Relaxed surfaces of RhCuSb2Mg2 (P-4m2)

Miller indices refer to the conventional cell with roughly a = 4.4 Å, c = 6.2 Å. A slab's termination, or an adsorbate's site, needn't be the most stable one. Unless it was free, the lattice is the bulk crystal's, which may come from another functional.

A (001) slab (6 Cu, 12 Mg, 6 Rh and 12 Sb atoms), relaxed in r2SCAN:
36
Lattice="6.1724 0 0 0 6.1724 0 0 0 33.0257" pbc="T T F"
Cu 3.086 0 7.568
Sb 4.647 1.56 8.698
Sb 1.526 4.612 8.698
Mg 1.424 1.662 8.809
Mg 4.748 4.511 8.809
Rh 0 0 10.26
Rh 3.086 3.086 10.26
Mg 4.623 1.536 11.79
Mg 1.55 4.636 11.79
Sb 1.539 1.547 11.853
Sb 4.633 4.625 11.853
Cu 3.086 0 13.387
Cu 0 3.086 13.386
Mg 1.541 1.545 14.968
Sb 4.629 1.543 14.958
Sb 1.544 4.63 14.958
Mg 4.631 4.627 14.968
Rh 0 0 16.513
Rh 3.086 3.086 16.513
Sb 1.543 1.544 18.068
Mg 4.627 1.541 18.058
Mg 1.545 4.631 18.058
Sb 4.63 4.629 18.068
Cu 3.086 0 19.64
Cu 0 3.086 19.639
Mg 1.536 1.55 21.236
Sb 4.625 1.539 21.172
Sb 1.547 4.633 21.172
Mg 4.636 4.623 21.236
Rh 0 0 22.765
Rh 3.086 3.086 22.765
Mg 4.511 1.424 24.217
Mg 1.662 4.748 24.217
Sb 1.56 1.526 24.327
Sb 4.612 4.647 24.327
Cu 0 3.086 25.457

A (001) slab (3 Cu, 6 Mg, 3 Rh and 6 Sb atoms), relaxed in r2SCAN with the first 9 atoms held:
18
Lattice="4.3646 0 0 0 4.3646 0 0 0 31.4646" pbc="T T F"
Mg 2.182 0 11.829
Sb 0 2.182 11.837
Cu 2.182 2.182 13.399
Sb 2.182 0 14.96
Mg 0 2.182 14.968
Rh 0 0 16.513
Mg 2.182 0 18.058
Sb 0 2.182 18.066
Cu 2.182 2.182 19.627
Cu 2.182 2.182 7.364
Sb 2.182 0 8.629
Mg 0 2.182 8.85
Rh 0 0 10.262
Sb 2.182 0 21.187
Mg 0 2.182 21.205
Rh 0 0 22.778
Mg 2.182 0 24.23
Sb 0 2.182 24.265

A (111) slab (10 Cu, 20 Mg, 10 Rh and 20 Sb atoms), relaxed in r2SCAN with the first 22 atoms held:
60
Lattice="7.6055 0 0 2.5962 11.2828 0 0 0 28.1668" pbc="T T F"
Sb 7.677 1.72 12.011
Mg 6.432 4.544 12.015
Sb 5.173 7.362 12.011
Mg 3.927 10.185 12.015
Cu 3.894 5.106 12.701
Cu 8.995 10.747 12.701
Sb 3.868 0.029 13.39
Mg 2.609 2.847 13.387
Sb 1.364 5.67 13.39
Mg 7.71 8.488 13.387
Rh 7.697 3.417 14.083
Rh 5.192 9.059 14.083
Mg 6.432 1.167 14.78
Sb 5.173 3.985 14.776
Mg 3.927 6.809 14.78
Sb 2.668 9.626 14.776
Cu 3.894 1.729 15.466
Cu 8.995 7.37 15.466
Sb 1.364 2.294 16.156
Mg 7.71 5.111 16.152
Sb 6.464 7.935 16.156
Mg 5.205 10.753 16.152
Sb 4.024 6.623 7.757
Sb 6.264 1.066 7.864
Mg 5.087 3.897 8.002
Mg 9.122 7.796 8.043
Cu 2.761 10.406 8.617
Rh 2.587 4.63 8.716
Rh 7.777 10.054 8.685
Mg 1.284 2.137 9.113
Sb 7.654 4.985 9.226
Mg 6.275 7.824 9.159
Sb 5.244 10.68 9.24
Cu 3.804 8.469 9.819
Cu 6.379 2.767 9.958
Mg 5.099 0.569 10.613
Sb 3.801 3.383 10.642
Mg 2.666 6.222 10.685
Sb 8.968 9.043 10.727
Rh 7.695 6.786 11.249
Rh 2.583 1.138 11.296
Rh 0.137 0.045 16.885
Rh 5.161 5.68 16.942
Mg 3.88 3.366 17.445
Sb 2.646 6.218 17.418
Sb 5.239 0.647 17.523
Mg 9.111 9.075 17.552
Cu 6.617 9.64 18.183
Cu 1.459 3.975 18.356
Sb 4.062 10.096 18.908
Sb 6.529 4.502 18.97
Mg 7.726 1.65 19.064
Mg 5.589 7.41 19.071
Rh 2.859 7.77 19.428
Rh 5.051 2.412 19.471
Cu 8.452 6.1 19.567
Mg 3.653 5.195 20.009
Mg 3.983 0.037 20.148
Sb 8.07 8.555 20.298
Sb 2.588 2.608 20.398

A (101) slab (4 Cu, 8 Mg, 4 Rh and 8 Sb atoms), relaxed in r2SCAN with the first 12 atoms held:
24
Lattice="4.3646 0 0 0 7.6055 0 0 0 26.8594" pbc="T T F"
Mg 0 5.114 10.744
Mg 2.182 1.331 10.758
Rh 0 2.596 11.645
Cu 2.182 6.399 11.645
Sb 0 0.072 12.541
Sb 2.182 3.868 12.536
Mg 0 2.609 14.319
Mg 2.182 6.432 14.333
Rh 0 0.092 15.219
Cu 2.182 3.894 15.219
Sb 2.182 1.364 16.111
Sb 0 5.173 16.115
Mg 0 0.037 7.396
Mg 2.182 3.927 7.351
Cu 2.182 1.34 8.154
Rh 0 5.147 8.179
Sb 0 2.612 8.859
Sb 2.182 6.427 8.898
Mg 0 0.14 17.892
Mg 2.182 3.865 17.895
Rh 0 5.176 18.778
Cu 2.182 1.389 18.863
Sb 2.182 6.427 19.499
Sb 0 2.657 19.557

A (100) slab (4 Cu, 8 Mg, 4 Rh and 8 Sb atoms), relaxed in r2SCAN with the first 12 atoms held:
24
Lattice="4.3646 0 0 0 6.2286 0 0 0 29.6159" pbc="T T F"
Rh 0 0 11.535
Sb 2.182 1.553 11.535
Mg 2.182 4.684 11.535
Mg 0 1.545 13.717
Cu 2.182 3.114 13.717
Sb 0 4.675 13.717
Rh 0 0 15.899
Sb 2.182 1.553 15.899
Mg 2.182 4.684 15.899
Mg 0 1.545 18.081
Cu 2.182 3.114 18.081
Sb 0 4.675 18.081
Sb 2.182 1.537 7.11
Mg 2.182 4.668 7.149
Rh 0 0.097 7.272
Cu 2.182 3.112 9.327
Sb 0 4.705 9.313
Mg 0 1.565 9.359
Mg 2.182 4.742 20.207
Rh 0 0.014 20.293
Sb 2.182 1.566 20.267
Mg 0 1.705 22.313
Cu 2.182 3.327 22.316
Sb 0 4.699 22.522

A (112) slab (5 Cu, 10 Mg, 5 Rh and 10 Sb atoms), relaxed in r2SCAN:
30
Lattice="6.1724 0 0 0 8.7689 0 0 0 23.1256" pbc="T T F"
Sb 1.549 0.06 7.125
Sb 1.624 4.435 7.17
Mg 4.636 8.761 7.238
Cu 2.951 2.209 7.315
Mg 4.585 4.472 7.257
Rh 2.992 6.648 7.341
Sb 4.657 2.243 9.347
Rh 0.051 4.433 9.307
Cu 0.022 0.044 9.392
Mg 1.524 2.222 9.439
Mg 1.533 6.646 9.413
Sb 4.632 6.616 9.365
Mg 4.665 4.422 11.513
Sb 1.567 4.451 11.539
Sb 1.567 0.053 11.586
Mg 4.665 0.081 11.613
Rh 3.131 2.252 11.563
Cu 3.13 6.636 11.563
Mg 1.524 2.282 13.687
Cu 0.022 4.46 13.733
Mg 1.533 6.626 13.712
Rh 0.051 0.071 13.819
Sb 4.657 2.261 13.778
Sb 4.632 6.657 13.761
Cu 2.951 2.295 15.811
Rh 2.992 6.624 15.785
Mg 4.585 0.032 15.869
Mg 4.636 4.511 15.887
Sb 1.624 0.068 15.956
Sb 1.549 4.444 16.001
